Relaxed structures from a DFT study of SnCl4 adsorbed on bare CoSi2(111), ending in a Si-Co-Si trilayer

They can include metastable forms and reference structures, such as a clean host or a free molecule. Learned potentials proposed many of the starting structures, and made any amorphous part.

A slab (Cl4Co27Si54Sn), relaxed in r2SCAN+rVV10 with the first 27 atoms held:
86
Lattice="11.2586 0 0 -5.6293 9.7502 0 0 0 29" pbc="T T F"
Si 0 0 5
Si 3.753 0 5
Si 7.506 0 5
Si -1.876 3.25 5
Si 1.876 3.25 5
Si 5.629 3.25 5
Si -3.753 6.5 5
Si 0 6.5 5
Si 3.753 6.5 5
Co 0 2.167 5.766
Co 3.753 2.167 5.766
Co 7.506 2.167 5.766
Co -1.876 5.417 5.766
Co 1.876 5.417 5.766
Co 5.629 5.417 5.766
Co -3.753 8.667 5.766
Co 0 8.667 5.766
Co 3.753 8.667 5.766
Si 1.876 1.083 6.532
Si 5.629 1.083 6.532
Si 9.382 1.083 6.532
Si 0 4.333 6.532
Si 3.753 4.333 6.532
Si 7.506 4.333 6.532
Si -1.876 7.583 6.532
Si 1.876 7.583 6.532
Si 5.629 7.583 6.532
Si 3.758 2.147 8.046
Si -0.017 2.152 8.041
Si 7.523 2.157 8.039
Si -1.879 5.417 8.037
Si 1.866 5.425 8.044
Si 5.646 5.422 8.043
Si -3.751 8.66 8.037
Si 0 8.665 8.037
Si 3.757 8.681 8.038
Co 1.871 1.068 8.842
Co 5.645 1.071 8.847
Co -0.012 4.329 8.84
Co -1.875 7.58 8.814
Co 1.878 7.594 8.844
Co 9.384 1.078 8.859
Co 3.757 4.331 8.871
Co 7.521 4.328 8.851
Co 5.638 7.59 8.851
Si 1.864 3.238 9.488
Si 5.649 3.239 9.515
Si 3.758 6.515 9.511
Si 7.521 0.001 9.649
Si 11.252 0 9.645
Si 9.385 3.232 9.644
Si -3.744 6.499 9.571
Si 0 6.5 9.566
Si -1.87 9.742 9.57
Si 1.866 1.038 11.141
Si 5.654 1.038 11.142
Si 9.386 1.074 11.145
Si -0.033 4.327 11.14
Si -1.863 7.58 11.092
Si 1.86 7.61 11.139
Si 3.773 4.331 11.216
Si 7.549 4.332 11.154
Si 5.661 7.603 11.153
Co 1.869 3.234 11.743
Co 5.653 3.227 11.762
Co -3.723 6.507 11.839
Co -0.006 6.501 11.838
Co 3.755 6.515 11.756
Co -1.869 9.728 11.844
Co -1.867 3.243 11.965
Co -5.622 9.745 11.967
Co 1.876 9.738 11.975
Si 3.744 2.147 12.437
Si 1.864 5.404 12.432
Si 0.017 2.167 12.541
Si 7.519 2.155 12.54
Si 5.648 5.418 12.489
Si 3.758 8.67 12.539
Si -1.86 5.427 12.552
Si -0.016 8.648 12.555
Si -3.728 8.662 12.554
Cl 5.606 5.402 14.59
Cl 3.924 2.142 14.698
Cl 1.944 5.576 14.692
Cl 0.467 2.443 15.741
Sn 2.474 3.596 16.317

A slab (Cl4Co27Si54Sn), relaxed in r2SCAN+rVV10 with the first 27 atoms held:
86
Lattice="11.2586 0 0 -5.6293 9.7502 0 0 0 29" pbc="T T F"
Si 0 0 5
Si 3.753 0 5
Si 7.506 0 5
Si -1.876 3.25 5
Si 1.876 3.25 5
Si 5.629 3.25 5
Si -3.753 6.5 5
Si 0 6.5 5
Si 3.753 6.5 5
Co 0 2.167 5.766
Co 3.753 2.167 5.766
Co 7.506 2.167 5.766
Co -1.876 5.417 5.766
Co 1.876 5.417 5.766
Co 5.629 5.417 5.766
Co -3.753 8.667 5.766
Co 0 8.667 5.766
Co 3.753 8.667 5.766
Si 1.876 1.083 6.532
Si 5.629 1.083 6.532
Si 9.382 1.083 6.532
Si 0 4.333 6.532
Si 3.753 4.333 6.532
Si 7.506 4.333 6.532
Si -1.876 7.583 6.532
Si 1.876 7.583 6.532
Si 5.629 7.583 6.532
Si 0.019 2.175 8.033
Si 3.758 2.186 8.04
Si 7.5 2.165 8.038
Si -1.881 5.411 8.041
Si 1.898 5.408 8.04
Si 5.623 5.411 8.042
Si -3.757 8.66 8.041
Si 0.012 8.67 8.043
Si 3.751 8.658 8.039
Co 1.889 1.08 8.825
Co 5.627 1.097 8.849
Co 9.391 1.085 8.807
Co 0.009 4.34 8.825
Co -1.867 7.584 8.836
Co 1.891 7.567 8.849
Co 3.772 4.34 8.9
Co 7.488 4.319 8.867
Co 5.612 7.569 8.867
Si 0.011 0.002 9.593
Si 3.758 0 9.633
Si 7.513 -0.001 9.571
Si 1.875 3.244 9.624
Si -1.865 3.253 9.591
Si -3.746 6.501 9.571
Si 0.007 6.498 9.634
Si 5.627 3.241 9.695
Si 3.749 6.495 9.694
Si 1.883 1.072 11.104
Si 5.639 1.076 11.134
Si 9.444 1.112 11.064
Si 0 4.334 11.105
Si -1.853 7.589 11.125
Si 1.881 7.585 11.135
Si 3.754 4.327 11.197
Si 7.524 4.3 11.157
Si 5.617 7.606 11.157
Co 7.536 0.012 11.847
Co -3.737 6.503 11.845
Co 0.016 0.007 11.893
Co 1.869 3.24 11.922
Co -1.858 3.252 11.891
Co 0.012 6.514 11.94
Co -1.854 9.744 11.938
Co 5.624 3.21 12.056
Co 3.721 6.508 12.055
Si 5.671 5.436 12.441
Si 7.624 2.109 12.529
Si 3.767 8.793 12.529
Si 3.656 2.113 12.562
Si 0 2.163 12.583
Si -1.856 5.416 12.558
Si 1.786 5.353 12.562
Si -3.74 8.679 12.559
Si 0.025 8.678 12.566
Cl 6.394 2.691 14.338
Cl 3.656 7.435 14.34
Sn 5.453 5.316 15.063
Cl 3.658 4.274 16.163
Cl 6.816 6.109 16.789

A slab (Cl4Co27Si54Sn), relaxed in r2SCAN+rVV10 with the first 27 atoms held:
86
Lattice="11.2586 0 0 -5.6293 9.7502 0 0 0 29" pbc="T T F"
Si 0 0 5
Si 3.753 0 5
Si 7.506 0 5
Si -1.876 3.25 5
Si 1.876 3.25 5
Si 5.629 3.25 5
Si -3.753 6.5 5
Si 0 6.5 5
Si 3.753 6.5 5
Co 0 2.167 5.766
Co 3.753 2.167 5.766
Co 7.506 2.167 5.766
Co -1.876 5.417 5.766
Co 1.876 5.417 5.766
Co 5.629 5.417 5.766
Co -3.753 8.667 5.766
Co 0 8.667 5.766
Co 3.753 8.667 5.766
Si 1.876 1.083 6.532
Si 5.629 1.083 6.532
Si 9.382 1.083 6.532
Si 0 4.333 6.532
Si 3.753 4.333 6.532
Si 7.506 4.333 6.532
Si -1.876 7.583 6.532
Si 1.876 7.583 6.532
Si 5.629 7.583 6.532
Si 0.008 2.162 8.026
Si 3.734 2.154 8.04
Si -1.86 5.404 8.047
Si 1.868 5.41 8.038
Si -3.76 8.699 8.034
Si 0.016 8.669 8.022
Si 3.757 8.697 8.031
Si 7.53 2.154 8.054
Si 5.617 5.418 8.05
Co 5.636 1.068 8.828
Co -1.864 7.597 8.805
Co 1.891 7.586 8.802
Co 5.62 7.606 8.837
Co 1.864 1.088 8.887
Co 9.409 1.097 8.877
Co 0.003 4.311 8.866
Co 3.731 4.321 8.856
Co 7.518 4.328 8.897
Si 5.619 3.224 9.512
Si -3.74 6.536 9.469
Si 0.01 6.502 9.527
Si 3.757 0.002 9.617
Si 7.518 0.004 9.592
Si 3.744 6.502 9.59
Si -1.862 3.243 9.702
Si 1.869 3.239 9.676
Si 5.629 9.748 9.678
Si 5.641 1.048 11.115
Si 3.707 4.333 11.138
Si 0.017 4.36 11.14
Si -1.847 7.583 11.083
Si 1.881 7.631 11.061
Si 5.597 7.598 11.114
Si 1.88 1.077 11.158
Si 9.402 1.075 11.163
Si 7.571 4.267 11.23
Co 7.497 6.47 11.711
Co 5.623 3.25 11.771
Co 0.018 6.523 11.794
Co 7.526 0.025 11.89
Co 3.732 6.498 11.891
Co -1.875 9.729 11.94
Co 1.864 3.233 12.044
Co -1.827 3.251 12.112
Co 5.636 9.681 12.054
Si 5.607 5.42 12.404
Si -3.689 8.573 12.442
Si 0.006 2.131 12.481
Si 3.814 2.122 12.464
Si 1.854 5.525 12.527
Si 3.662 8.607 12.547
Si 7.461 2.15 12.617
Si -1.864 5.5 12.556
Si 0.03 8.658 12.551
Cl 0.142 0.808 14.287
Cl 1.747 4.172 14.265
Sn -1.709 3.252 14.721
Cl -2.182 5.978 14.704
Cl 6.953 2.314 14.777

A slab (Cl4Co27Si54Sn), relaxed in rev-vdW-DF2 with the first 27 atoms held:
86
Lattice="11.3464 0 0 -5.6732 9.8263 0 0 0 29.2262" pbc="T T F"
Si 0 0 5.039
Si 3.782 0 5.039
Si 7.564 0 5.039
Si -1.891 3.275 5.039
Si 1.891 3.275 5.039
Si 5.673 3.275 5.039
Si -3.782 6.551 5.039
Si 0 6.551 5.039
Si 3.782 6.551 5.039
Co 0 2.184 5.811
Co 3.782 2.184 5.811
Co 7.565 2.184 5.811
Co -1.891 5.459 5.811
Co 1.891 5.459 5.811
Co 5.673 5.459 5.811
Co -3.782 8.735 5.811
Co 0 8.735 5.811
Co 3.782 8.735 5.811
Si 1.891 1.091 6.583
Si 5.673 1.091 6.583
Si 9.455 1.091 6.583
Si 0 4.367 6.583
Si 3.782 4.367 6.583
Si 7.564 4.367 6.583
Si -1.891 7.642 6.583
Si 1.891 7.642 6.583
Si 5.673 7.642 6.583
Si 0.021 2.194 8.094
Si 3.787 2.204 8.103
Si 7.557 2.184 8.1
Si 1.914 5.449 8.102
Si -1.901 5.455 8.103
Si 5.669 5.454 8.103
Si -3.788 8.722 8.103
Si 0.009 8.736 8.108
Si 3.782 8.724 8.101
Co 1.907 1.086 8.893
Co 5.668 1.107 8.923
Co 9.467 1.095 8.873
Co 0.008 4.378 8.894
Co 7.544 4.353 8.939
Co -1.883 7.642 8.91
Co 1.906 7.623 8.923
Co 5.654 7.626 8.939
Co 3.803 4.375 8.977
Si 7.572 -0.001 9.646
Si -1.88 3.283 9.675
Si 1.888 3.269 9.706
Si -3.777 6.55 9.682
Si 0.005 6.55 9.725
Si -5.659 9.825 9.676
Si -1.886 9.823 9.723
Si 5.671 3.269 9.789
Si 3.78 6.544 9.789
Si 9.526 1.126 11.143
Si 1.896 1.074 11.194
Si 5.679 1.089 11.229
Si 7.576 4.338 11.249
Si -0.006 4.37 11.195
Si -1.875 7.643 11.22
Si 1.899 7.638 11.23
Si 5.661 7.658 11.25
Si 3.783 4.361 11.296
Co 7.596 0.013 11.934
Co 0.018 0.004 11.994
Co -1.874 3.281 11.993
Co 1.875 3.26 12.015
Co -3.772 6.551 11.979
Co 0.012 6.564 12.05
Co -1.87 9.82 12.047
Co 5.66 3.243 12.172
Co 3.752 6.547 12.172
Si 7.691 2.121 12.646
Si 5.72 5.483 12.6
Si 3.796 8.872 12.647
Si 3.675 2.13 12.7
Si -0.008 2.176 12.718
Si 1.795 5.386 12.7
Si -1.877 5.461 12.711
Si -3.771 8.742 12.712
Si 0.025 8.746 12.696
Cl 6.412 2.683 14.447
Cl 3.642 7.481 14.449
Sn 5.38 5.289 15.327
Cl 3.413 4.152 16.088
Cl 6.502 5.947 17.316

A slab (Cl4Co27Si54Sn), relaxed in vdW-DF2 with the first 27 atoms held:
86
Lattice="11.6053 0 0 -5.8027 10.0505 0 0 0 29.8932" pbc="T T F"
Si 0 0 5.154
Si 3.869 0 5.154
Si 7.737 0 5.154
Si -1.934 3.35 5.154
Si 1.934 3.35 5.154
Si 5.802 3.35 5.154
Si -3.869 6.7 5.154
Si 0 6.7 5.154
Si 3.869 6.7 5.154
Co 0 2.234 5.944
Co 3.869 2.234 5.944
Co 7.737 2.234 5.944
Co -1.934 5.584 5.944
Co 1.934 5.584 5.944
Co 5.802 5.584 5.944
Co -3.869 8.934 5.944
Co 0 8.934 5.944
Co 3.869 8.934 5.944
Si 1.934 1.116 6.733
Si 5.802 1.116 6.733
Si 9.671 1.116 6.733
Si 0 4.466 6.733
Si 3.869 4.466 6.733
Si 7.737 4.466 6.733
Si -1.934 7.817 6.733
Si 1.934 7.817 6.733
Si 5.802 7.817 6.733
Si 0.005 2.229 8.308
Si 3.856 2.209 8.273
Si 7.769 2.248 8.293
Si -1.939 5.595 8.291
Si 1.91 5.578 8.272
Si 5.835 5.595 8.285
Si -3.856 8.915 8.291
Si -0.028 8.912 8.27
Si 3.903 8.942 8.293
Co 1.95 1.094 9.114
Co 5.796 1.099 9.063
Co -0.004 4.477 9.113
Co 3.849 4.451 9.073
Co -1.931 7.81 9.122
Co 1.919 7.811 9.062
Co 9.678 1.109 9.236
Co 7.74 4.473 9.22
Co 5.82 7.801 9.22
Si 5.776 3.32 9.678
Si 3.833 6.684 9.678
Si 1.903 10.026 9.709
Si 1.931 3.339 9.779
Si 0.053 0.002 9.917
Si -1.896 3.377 9.916
Si 0.019 6.713 9.907
Si -1.904 10.044 9.909
Si -3.803 6.726 10.001
Si 5.939 1.144 11.452
Si 2.103 1.171 11.491
Si 0.147 4.557 11.488
Si 4.055 4.555 11.483
Si -1.807 7.873 11.49
Si 2.044 7.893 11.45
Si 7.961 4.597 11.626
Si 6.043 7.919 11.626
Si 9.907 1.235 11.65
Co 6 3.417 11.936
Co 4.041 6.812 11.934
Co 7.931 0.095 11.997
Co 2.136 3.45 12.091
Co 0.21 0.092 12.274
Co 4.047 0.079 12.271
Co -1.735 3.46 12.273
Co 0.173 6.789 12.268
Co -3.7 6.781 12.398
Si 4.082 2.326 12.83
Si 2.135 5.701 12.83
Si 7.875 2.306 12.862
Si 0.237 2.358 12.95
Si 5.907 5.629 12.941
Si 0.189 9.029 12.93
Si 4.012 8.996 12.862
Si -1.737 5.717 13.061
Si -3.645 9.018 13.061
Cl 7.836 2.372 15.022
Cl 4.051 8.93 15.022
Cl 4.197 2.588 15.152
Cl 2.427 5.674 15.15
Sn 5.126 5.171 15.578

A slab (Cl4Co27Si54Sn), relaxed in rev-vdW-DF2 with the first 27 atoms held:
86
Lattice="11.3464 0 0 -5.6732 9.8263 0 0 0 29.2262" pbc="T T F"
Si 0 0 5.039
Si 3.782 0 5.039
Si 7.564 0 5.039
Si -1.891 3.275 5.039
Si 1.891 3.275 5.039
Si 5.673 3.275 5.039
Si -3.782 6.551 5.039
Si 0 6.551 5.039
Si 3.782 6.551 5.039
Co 0 2.184 5.811
Co 3.782 2.184 5.811
Co 7.565 2.184 5.811
Co -1.891 5.459 5.811
Co 1.891 5.459 5.811
Co 5.673 5.459 5.811
Co -3.782 8.735 5.811
Co 0 8.735 5.811
Co 3.782 8.735 5.811
Si 1.891 1.091 6.583
Si 5.673 1.091 6.583
Si 9.455 1.091 6.583
Si 0 4.367 6.583
Si 3.782 4.367 6.583
Si 7.564 4.367 6.583
Si -1.891 7.642 6.583
Si 1.891 7.642 6.583
Si 5.673 7.642 6.583
Si 0.007 2.182 8.09
Si 3.762 2.173 8.105
Si 7.587 2.167 8.116
Si -1.874 5.447 8.113
Si 1.882 5.457 8.1
Si 5.66 5.46 8.115
Si 0.014 8.735 8.085
Si -3.795 8.765 8.099
Si 3.786 8.766 8.093
Co 5.677 1.075 8.899
Co 9.483 1.107 8.949
Co 0.006 4.347 8.935
Co 3.758 4.359 8.929
Co 7.579 4.355 8.95
Co 1.908 7.649 8.873
Co -1.883 7.657 8.878
Co 5.66 7.663 8.911
Co 1.878 1.097 8.964
Si 5.665 3.252 9.599
Si -3.771 6.576 9.564
Si 0.01 6.556 9.613
Si 3.785 0.002 9.702
Si 7.575 0.006 9.674
Si 3.772 6.553 9.684
Si -1.877 3.271 9.785
Si 1.885 3.266 9.764
Si 5.672 9.822 9.766
Si 5.677 1.06 11.204
Si 0.016 4.404 11.228
Si 3.734 4.367 11.234
Si -1.871 7.646 11.177
Si 1.893 7.701 11.151
Si 5.636 7.653 11.208
Si 1.894 1.082 11.256
Si 9.472 1.089 11.253
Si 7.62 4.312 11.295
Co 7.549 6.524 11.828
Co 5.665 3.28 11.876
Co 0.013 6.582 11.899
Co 7.582 0.041 11.991
Co 3.755 6.548 12.006
Co -1.893 9.808 12.044
Co 1.873 3.258 12.14
Co 5.671 9.757 12.149
Co -1.847 3.292 12.21
Si 3.847 2.145 12.609
Si -0.003 2.154 12.582
Si 5.651 5.462 12.557
Si -3.722 8.642 12.592
Si 7.512 2.184 12.74
Si -1.889 5.554 12.682
Si 1.859 5.576 12.657
Si 0.028 8.735 12.687
Si 3.681 8.676 12.682
Cl 0.116 0.801 14.416
Cl 1.735 4.173 14.398
Cl 7.035 2.314 14.939
Sn -1.694 3.279 14.854
Cl -2.173 6.034 14.861

A slab (Cl4Co27Si54Sn), relaxed in vdW-DF2 with the first 27 atoms held:
86
Lattice="11.6053 0 0 -5.8027 10.0505 0 0 0 29.8932" pbc="T T F"
Si 0 0 5.154
Si 3.869 0 5.154
Si 7.737 0 5.154
Si -1.934 3.35 5.154
Si 1.934 3.35 5.154
Si 5.802 3.35 5.154
Si -3.869 6.7 5.154
Si 0 6.7 5.154
Si 3.869 6.7 5.154
Co 0 2.234 5.944
Co 3.869 2.234 5.944
Co 7.737 2.234 5.944
Co -1.934 5.584 5.944
Co 1.934 5.584 5.944
Co 5.802 5.584 5.944
Co -3.869 8.934 5.944
Co 0 8.934 5.944
Co 3.869 8.934 5.944
Si 1.934 1.116 6.733
Si 5.802 1.116 6.733
Si 9.671 1.116 6.733
Si 0 4.466 6.733
Si 3.869 4.466 6.733
Si 7.737 4.466 6.733
Si -1.934 7.817 6.733
Si 1.934 7.817 6.733
Si 5.802 7.817 6.733
Si 0.003 2.219 8.287
Si 3.879 2.21 8.287
Si 7.743 2.22 8.283
Si -1.937 5.588 8.289
Si 1.925 5.574 8.293
Si 5.846 5.572 8.3
Si -3.872 8.929 8.269
Si -0.001 8.939 8.281
Si 3.886 8.962 8.292
Co 1.945 1.088 9.107
Co 5.81 1.102 9.125
Co 9.679 1.144 9.14
Co 3.883 4.46 9.11
Co -1.947 7.833 9.102
Co 1.946 7.823 9.107
Co 5.818 7.815 9.087
Co -0.026 4.449 9.201
Co 7.783 4.439 9.155
Si 1.948 3.318 9.759
Si 5.824 3.331 9.844
Si -0.012 6.726 9.754
Si 3.884 6.704 9.802
Si 7.748 0.011 9.901
Si -3.858 6.698 9.87
Si -5.795 10.043 9.886
Si -1.927 10.043 9.935
Si 9.668 3.325 10.095
Si 5.839 7.811 11.448
Si 1.959 1.058 11.478
Si 5.805 1.085 11.497
Si 9.679 1.111 11.512
Si 7.777 4.413 11.547
Si 3.891 4.461 11.515
Si -1.947 7.835 11.476
Si 1.956 7.828 11.504
Si -0.071 4.395 11.638
Co 0 6.675 12.048
Co 1.933 3.331 12.058
Co 3.894 6.703 12.124
Co 5.807 3.336 12.18
Co -3.849 6.667 12.207
Co 5.811 10.033 12.227
Co -1.929 10.024 12.322
Co 1.947 10.043 12.259
Co 9.659 3.296 12.602
Si 1.946 5.58 12.848
Si 3.851 2.212 12.892
Si 5.809 5.597 12.898
Si 0.005 8.905 12.934
Si 3.887 8.921 12.939
Si 0.077 2.167 13.019
Si -1.925 5.63 12.999
Si -3.879 8.906 12.989
Si 7.662 2.181 13.068
Cl 1.971 5.598 14.988
Cl 0.732 2.042 15.204
Cl -1.771 6.231 15.203
Cl 6.991 2.09 15.258
Sn -1.911 3.325 15.345
